Relaxed structures: Pbcn W2C(010) on Imm2 SrSi6N8(010)

3 cells of W2C(010) on 2 of SrSi6N8(010), with [100] along [001]; the film is strained by +2.2% and +0.9% in the plane and −1.6% along its normal. The learned potential PET-MAD placed the film on the substrate, for up to three pairs of terminations. DFT then relaxed up to 6 Å on each side of the interface, with the rest of the substrate held and the rest of the film rigid, and the same atoms of each slab alone.

The interface (24 C, 64 N, 48 Si, 8 Sr and 48 W atoms), relaxed in r2SCAN+rVV10:
192
Lattice="4.8067 0 0 0 15.7263 0 0 0 43.2" pbc="T T F"
N 2.942 1.517 6.794
N 2.941 6.347 6.792
N 2.942 9.38 6.794
N 2.941 14.21 6.792
N 0.566 0.003 6.877
N 0.566 7.866 6.877
Si 2.269 0.001 7.262
Si 4.491 1.415 7.295
Si 4.492 6.452 7.291
Si 2.269 7.864 7.262
Si 4.491 9.278 7.295
Si 4.492 14.315 7.291
Sr 2.422 3.936 8.43
Sr 2.422 11.799 8.43
N 0.28 2.337 8.525
N 0.281 5.532 8.523
N 0.28 10.2 8.525
N 0.281 13.395 8.523
Si 2.309 0 9.671
Si 2.309 7.863 9.671
Si 4.748 1.608 10.036
Si 4.749 6.256 10.035
Si 4.748 9.471 10.036
Si 4.749 14.119 10.035
N 0.639 0 10.207
N 0.639 7.864 10.207
N 3.047 1.431 10.349
N 3.048 6.43 10.348
N 3.047 9.294 10.349
N 3.048 14.294 10.348
N 0.65 2.502 11.33
N 0.65 5.361 11.329
N 0.65 10.366 11.33
N 0.65 13.225 11.329
N 3.057 3.931 11.451
N 3.057 11.794 11.451
Si 2.355 2.335 11.67
Si 2.356 5.527 11.67
Si 2.355 10.198 11.67
Si 2.356 13.391 11.67
Si 4.715 3.932 11.976
Si 4.715 11.795 11.976
Sr 0 0 13.153
N 2.671 1.637 13.153
N 2.671 6.226 13.153
Sr 0 7.863 13.153
N 2.671 9.501 13.153
N 2.671 14.089 13.153
Si 4.715 3.932 14.331
Si 4.715 11.795 14.331
Si 2.349 2.332 14.64
Si 2.349 5.532 14.64
Si 2.349 10.195 14.64
Si 2.349 13.395 14.64
N 3.054 3.932 14.855
N 3.054 11.795 14.855
N 0.646 2.5 14.982
N 0.646 5.363 14.982
N 0.646 10.363 14.982
N 0.646 13.226 14.982
N 3.05 1.431 15.959
N 3.05 6.432 15.959
N 3.05 9.294 15.959
N 3.05 14.295 15.959
N 0.65 0 16.086
N 0.65 7.863 16.086
Si 4.753 1.6 16.3
Si 4.753 6.263 16.3
Si 4.753 9.463 16.3
Si 4.753 14.126 16.3
Si 2.312 0 16.61
Si 2.312 7.863 16.61
N 0.268 2.294 17.788
Sr 2.403 3.932 17.788
N 0.268 5.569 17.788
N 0.268 10.157 17.788
Sr 2.403 11.795 17.788
N 0.268 13.432 17.788
Si 2.312 0 18.965
Si 2.312 7.863 18.965
Si 4.756 1.601 19.287
Si 4.738 6.264 19.28
Si 4.752 9.452 19.255
Si 4.768 14.135 19.272
N 0.656 0.006 19.493
N 0.646 7.858 19.482
N 3.046 1.44 19.628
N 3.05 9.303 19.574
N 3.06 14.289 19.589
N 3.042 6.449 19.675
N 0.655 10.365 20.541
N 0.646 2.499 20.623
N 0.617 5.361 20.6
N 0.684 13.235 20.581
N 3.016 3.952 20.746
N 3.078 11.778 20.709
Si 2.349 10.187 20.889
Si 2.393 13.387 20.916
Si 2.355 2.33 20.961
Si 2.302 5.556 20.993
Si 4.681 3.936 21.237
Si 4.754 11.792 21.206
N 2.597 9.401 22.342
N 2.787 1.639 22.449
Sr 4.761 7.98 22.441
N 2.82 14.077 22.381
N 2.479 6.279 22.508
Sr 0.087 15.616 22.547
Si 0.039 11.73 23.527
Si 4.633 3.859 23.565
Si 2.272 10.085 23.83
Si 2.295 2.236 23.921
Si 2.464 13.35 23.855
Si 2.133 5.716 24.044
N 3.16 11.669 23.95
N 0.741 13.192 24.107
N 0.634 2.492 24.171
N 2.96 4.037 24.206
N 0.562 10.208 24.23
N 0.545 5.146 24.51
C 2.551 6.889 25.592
C 2.659 1.741 25.735
W 3.681 10.577 25.924
W 1.479 3.509 25.969
W 3.789 5.216 26.009
W 1.663 8.733 25.975
W 1.361 13.871 26.011
W 3.431 15.588 26.059
C 2.501 12.221 26.156
W 3.851 7.827 27.248
W 1.344 0.849 27.325
C 0.175 9.609 27.273
W 3.752 2.623 27.404
C 0.234 4.349 27.418
W 1.438 6.115 27.402
C 0.099 14.858 27.374
W 1.352 11.34 27.564
W 3.688 13.103 27.566
W 1.42 8.701 28.79
W 3.706 0.058 28.862
C 0.18 1.743 28.88
W 1.425 3.45 28.868
W 3.767 5.25 28.871
C 0.172 6.988 28.855
W 3.726 10.451 28.85
W 1.344 13.983 28.93
C 0.13 12.213 28.994
W 1.34 0.856 30.391
W 3.786 2.623 30.388
C 2.574 4.361 30.411
W 1.372 6.105 30.355
W 3.783 7.863 30.354
C 2.562 9.582 30.398
W 1.331 11.301 30.441
W 3.779 13.142 30.432
C 2.564 14.868 30.425
W 3.806 0.001 31.891
C 2.57 1.738 31.865
W 1.333 3.472 31.89
W 3.806 5.244 31.891
C 2.57 6.98 31.865
W 1.333 8.714 31.89
W 3.806 10.486 31.891
C 2.57 12.222 31.865
W 1.333 13.957 31.89
W 1.394 0.858 33.378
W 3.746 2.619 33.377
C 0.166 4.36 33.385
W 1.394 6.1 33.378
W 3.746 7.861 33.377
C 0.166 9.602 33.385
W 1.394 11.342 33.378
W 3.746 13.103 33.377
C 0.166 14.844 33.385
W 3.77 0.01 34.88
C 0.164 1.737 34.896
W 1.371 3.458 34.876
W 3.77 5.253 34.88
C 0.164 6.979 34.896
W 1.371 8.7 34.876
W 3.77 10.495 34.88
C 0.164 12.221 34.896
W 1.371 13.942 34.876
W 1.586 0.818 36.178
W 3.548 2.649 36.18
W 1.586 6.06 36.178
W 3.548 7.891 36.18
W 1.586 11.302 36.178
W 3.548 13.133 36.18
C 2.569 4.358 36.468
C 2.569 9.6 36.468
C 2.569 14.842 36.468

The strained slab of Pbcn W2C(010) alone (24 C and 48 W atoms), relaxed in r2SCAN+rVV10:
72
Lattice="4.8067 0 0 0 15.7263 0 0 0 24" pbc="T T F"
C 2.572 1.729 6.638
C 2.572 6.971 6.638
C 2.572 12.213 6.638
W 1.635 3.468 6.906
W 3.51 5.233 6.905
W 1.635 8.71 6.906
W 3.51 10.475 6.905
W 1.635 13.952 6.906
W 3.51 15.717 6.905
C 0.169 4.351 8.184
C 0.169 9.593 8.184
C 0.169 14.835 8.184
W 1.407 0.815 8.276
W 3.74 2.644 8.274
W 1.407 6.057 8.276
W 3.74 7.886 8.274
W 1.407 11.3 8.276
W 3.74 13.128 8.274
W 3.766 0.001 9.742
C 0.169 1.73 9.735
W 1.379 3.459 9.742
W 3.766 5.243 9.742
C 0.169 6.972 9.735
W 1.379 8.701 9.742
W 3.766 10.485 9.742
C 0.169 12.214 9.735
W 1.379 13.943 9.742
W 1.357 0.84 11.241
W 3.789 2.62 11.24
W 1.357 6.082 11.241
W 3.789 7.862 11.24
W 1.357 11.324 11.241
W 3.789 13.104 11.24
C 2.573 4.351 11.272
C 2.573 9.593 11.272
C 2.573 14.835 11.272
C 2.573 1.731 12.721
W 1.336 3.465 12.746
W 3.808 5.236 12.747
C 2.573 6.973 12.721
W 1.336 8.707 12.746
W 3.808 10.478 12.747
C 2.573 12.215 12.721
W 1.336 13.949 12.746
W 3.808 15.72 12.747
W 1.397 0.85 14.234
W 3.749 2.611 14.233
C 0.169 4.353 14.241
W 1.397 6.092 14.234
W 3.749 7.854 14.233
C 0.169 9.595 14.241
W 1.397 11.335 14.234
W 3.749 13.096 14.233
C 0.169 14.837 14.241
W 3.773 0.003 15.736
W 1.374 3.45 15.732
W 3.773 5.245 15.736
W 1.374 8.693 15.732
W 3.773 10.487 15.736
W 1.374 13.935 15.732
C 0.167 1.73 15.752
C 0.167 6.972 15.752
C 0.167 12.214 15.752
W 1.589 0.811 17.034
W 3.551 2.642 17.036
W 1.589 6.053 17.034
W 3.551 7.884 17.036
W 1.589 11.295 17.034
W 3.551 13.126 17.036
C 2.572 4.35 17.324
C 2.572 9.592 17.324
C 2.572 14.835 17.324

The interface (24 C, 64 N, 48 Si, 8 Sr and 48 W atoms), relaxed in r2SCAN+rVV10:
192
Lattice="4.8067 0 0 0 15.7263 0 0 0 43.2" pbc="T T F"
N 2.942 1.517 6.826
N 2.941 6.347 6.824
N 2.942 9.38 6.826
N 2.941 14.21 6.824
N 0.566 0.003 6.909
N 0.566 7.866 6.909
Si 2.269 0.001 7.294
Si 4.491 1.415 7.327
Si 4.492 6.452 7.323
Si 2.269 7.864 7.294
Si 4.491 9.278 7.327
Si 4.492 14.315 7.323
Sr 2.422 3.936 8.461
Sr 2.422 11.799 8.461
N 0.28 2.337 8.557
N 0.281 5.532 8.555
N 0.28 10.2 8.557
N 0.281 13.395 8.555
Si 2.309 0 9.703
Si 2.309 7.863 9.703
Si 4.748 1.608 10.068
Si 4.749 6.256 10.067
Si 4.748 9.471 10.068
Si 4.749 14.119 10.067
N 0.639 0 10.239
N 0.639 7.864 10.239
N 3.047 1.431 10.381
N 3.048 6.43 10.38
N 3.047 9.294 10.381
N 3.048 14.294 10.38
N 0.65 2.502 11.362
N 0.65 5.361 11.361
N 0.65 10.366 11.362
N 0.65 13.225 11.361
N 3.057 3.931 11.483
N 3.057 11.794 11.483
Si 2.355 2.335 11.702
Si 2.356 5.527 11.702
Si 2.355 10.198 11.702
Si 2.356 13.391 11.702
Si 4.715 3.932 12.008
Si 4.715 11.795 12.008
Sr 0 0 13.185
N 2.671 1.637 13.185
N 2.671 6.226 13.185
Sr 0 7.863 13.185
N 2.671 9.501 13.185
N 2.671 14.089 13.185
Si 4.715 3.932 14.363
Si 4.715 11.795 14.363
Si 2.349 2.332 14.672
Si 2.349 5.532 14.672
Si 2.349 10.195 14.672
Si 2.349 13.395 14.672
N 3.054 3.932 14.887
N 3.054 11.795 14.887
N 0.646 2.5 15.014
N 0.646 5.363 15.014
N 0.646 10.363 15.014
N 0.646 13.226 15.014
N 3.05 1.431 15.991
N 3.05 6.432 15.991
N 3.05 9.294 15.991
N 3.05 14.295 15.991
N 0.65 0 16.118
N 0.65 7.863 16.118
Si 4.753 1.6 16.332
Si 4.753 6.263 16.332
Si 4.753 9.463 16.332
Si 4.753 14.126 16.332
Si 2.312 0 16.642
Si 2.312 7.863 16.642
N 0.268 2.294 17.82
Sr 2.403 3.932 17.82
N 0.268 5.569 17.82
N 0.268 10.157 17.82
Sr 2.403 11.795 17.82
N 0.268 13.432 17.82
Si 2.312 0 18.997
Si 2.312 7.863 18.997
Si 4.741 1.595 19.299
Si 4.752 6.261 19.322
Si 4.767 9.455 19.307
Si 4.755 14.142 19.287
N 0.648 0.004 19.508
N 0.655 7.859 19.521
N 3.059 9.303 19.633
N 3.058 14.299 19.632
N 3.045 1.42 19.667
N 3.047 6.436 19.694
N 0.625 2.493 20.608
N 0.683 10.362 20.618
N 0.667 13.231 20.568
N 3.018 3.902 20.744
N 0.638 5.36 20.653
N 3.074 11.816 20.755
Si 2.352 13.416 20.947
Si 2.313 2.296 20.991
Si 2.345 5.511 21.008
Si 2.392 10.201 20.964
Si 4.755 11.812 21.212
Si 4.681 3.912 21.251
Sr 4.738 0.042 22.435
N 2.814 9.523 22.442
N 2.593 14.184 22.415
N 2.535 1.528 22.468
N 2.726 6.128 22.541
Sr 0.029 7.905 22.607
Si 0.02 11.892 23.517
Si 4.628 3.746 23.556
Si 2.423 10.248 23.915
Si 2.286 13.533 23.916
Si 2.116 2.057 24.006
Si 2.305 5.388 23.985
N 3.155 11.945 24.013
N 0.706 10.438 24.1
N 0.412 2.261 24.227
N 2.975 3.668 24.219
N 0.629 5.088 24.243
N 0.543 13.403 24.321
C 2.529 0.875 25.576
C 2.691 6.141 25.718
W 3.957 2.451 26.028
W 3.879 12.906 25.964
W 1.405 14.871 25.977
W 1.224 9.77 26.054
C 2.54 11.313 26.141
W 1.234 4.588 26.202
W 3.853 7.764 26.212
W 3.865 0.027 27.221
C 2.603 3.47 27.304
W 1.286 6.99 27.335
C 2.657 13.967 27.281
W 1.378 1.717 27.351
W 3.831 5.227 27.387
C 2.506 8.742 27.372
W 3.77 10.468 27.499
W 1.331 12.242 27.483
C 0.168 0.836 28.844
W 3.738 2.59 28.887
C 0.19 6.101 28.915
W 3.719 7.871 28.936
W 3.735 13.104 28.932
W 1.428 14.828 28.858
W 1.454 4.34 28.969
W 1.433 9.631 28.978
C 0.154 11.362 28.991
W 3.765 0.004 30.365
W 1.413 1.71 30.36
C 0.166 3.46 30.367
W 3.762 5.218 30.399
W 1.397 6.962 30.404
C 0.181 8.707 30.387
W 3.739 10.455 30.423
W 1.42 12.258 30.41
C 0.181 13.995 30.363
C 2.583 0.861 31.922
W 3.83 2.601 31.921
W 1.338 4.361 31.918
C 2.583 6.103 31.922
W 3.83 7.843 31.921
W 1.338 9.603 31.918
C 2.583 11.345 31.922
W 3.83 13.085 31.921
W 1.338 14.845 31.918
W 1.331 1.73 33.358
C 2.583 3.48 33.373
W 3.833 5.232 33.36
W 1.331 6.972 33.358
C 2.583 8.723 33.373
W 3.833 10.474 33.36
W 1.331 12.214 33.358
C 2.583 13.965 33.373
W 3.833 15.716 33.36
C 0.178 0.859 34.928
C 0.178 6.101 34.928
C 0.178 11.343 34.928
W 3.676 2.57 34.952
W 1.487 4.39 34.95
W 3.676 7.812 34.952
W 1.487 9.632 34.95
W 3.676 13.054 34.952
W 1.487 14.874 34.95
W 1.446 1.914 36.13
W 3.711 5.047 36.129
W 1.446 7.156 36.13
W 3.711 10.289 36.129
W 1.446 12.398 36.13
W 3.711 15.531 36.129
C 0.18 3.484 36.449
C 0.18 8.726 36.449
C 0.18 13.968 36.449

The strained slab of Pbcn W2C(010) alone (24 C and 48 W atoms), relaxed in r2SCAN+rVV10:
72
Lattice="4.8067 0 0 0 15.7263 0 0 0 24" pbc="T T F"
C 2.576 0.8 6.692
C 2.576 6.042 6.692
C 2.576 11.284 6.692
W 3.857 2.37 7.015
W 1.294 4.471 7.015
W 3.857 7.612 7.015
W 1.294 9.714 7.015
W 3.857 12.854 7.015
W 1.294 14.956 7.015
W 1.281 1.699 8.174
C 2.575 3.421 8.182
W 3.871 5.142 8.174
W 1.281 6.941 8.174
C 2.575 8.663 8.182
W 3.871 10.384 8.174
W 1.281 12.184 8.174
C 2.575 13.905 8.182
W 3.871 15.626 8.174
C 0.172 0.8 9.74
C 0.172 6.042 9.74
C 0.172 11.284 9.74
W 3.704 2.569 9.784
W 1.447 4.273 9.784
W 3.704 7.811 9.784
W 1.447 9.515 9.784
W 3.704 13.053 9.784
W 1.447 14.757 9.784
W 1.4 1.663 11.235
C 0.172 3.421 11.221
W 3.751 5.179 11.236
W 1.4 6.905 11.235
C 0.172 8.663 11.221
W 3.751 10.421 11.236
W 1.4 12.148 11.235
C 0.172 13.905 11.221
W 3.751 15.663 11.236
C 2.575 0.8 12.767
W 3.823 2.541 12.766
W 1.331 4.301 12.763
C 2.575 6.042 12.767
W 3.823 7.783 12.766
W 1.331 9.543 12.763
C 2.575 11.284 12.767
W 3.823 13.025 12.766
W 1.331 14.785 12.763
W 1.323 1.669 14.204
C 2.575 3.42 14.218
W 3.826 5.172 14.205
W 1.323 6.911 14.204
C 2.575 8.662 14.218
W 3.826 10.414 14.205
W 1.323 12.153 14.204
C 2.575 13.904 14.218
W 3.826 15.656 14.205
C 0.171 0.798 15.774
W 3.668 2.509 15.798
W 1.48 4.329 15.796
C 0.171 6.04 15.774
W 3.668 7.751 15.798
W 1.48 9.571 15.796
C 0.171 11.282 15.774
W 3.668 12.993 15.798
W 1.48 14.813 15.796
W 1.438 1.853 16.975
W 3.704 4.987 16.974
W 1.438 7.096 16.975
W 3.704 10.229 16.974
W 1.438 12.338 16.975
W 3.704 15.471 16.974
C 0.173 3.424 17.294
C 0.173 8.666 17.294
C 0.173 13.908 17.294
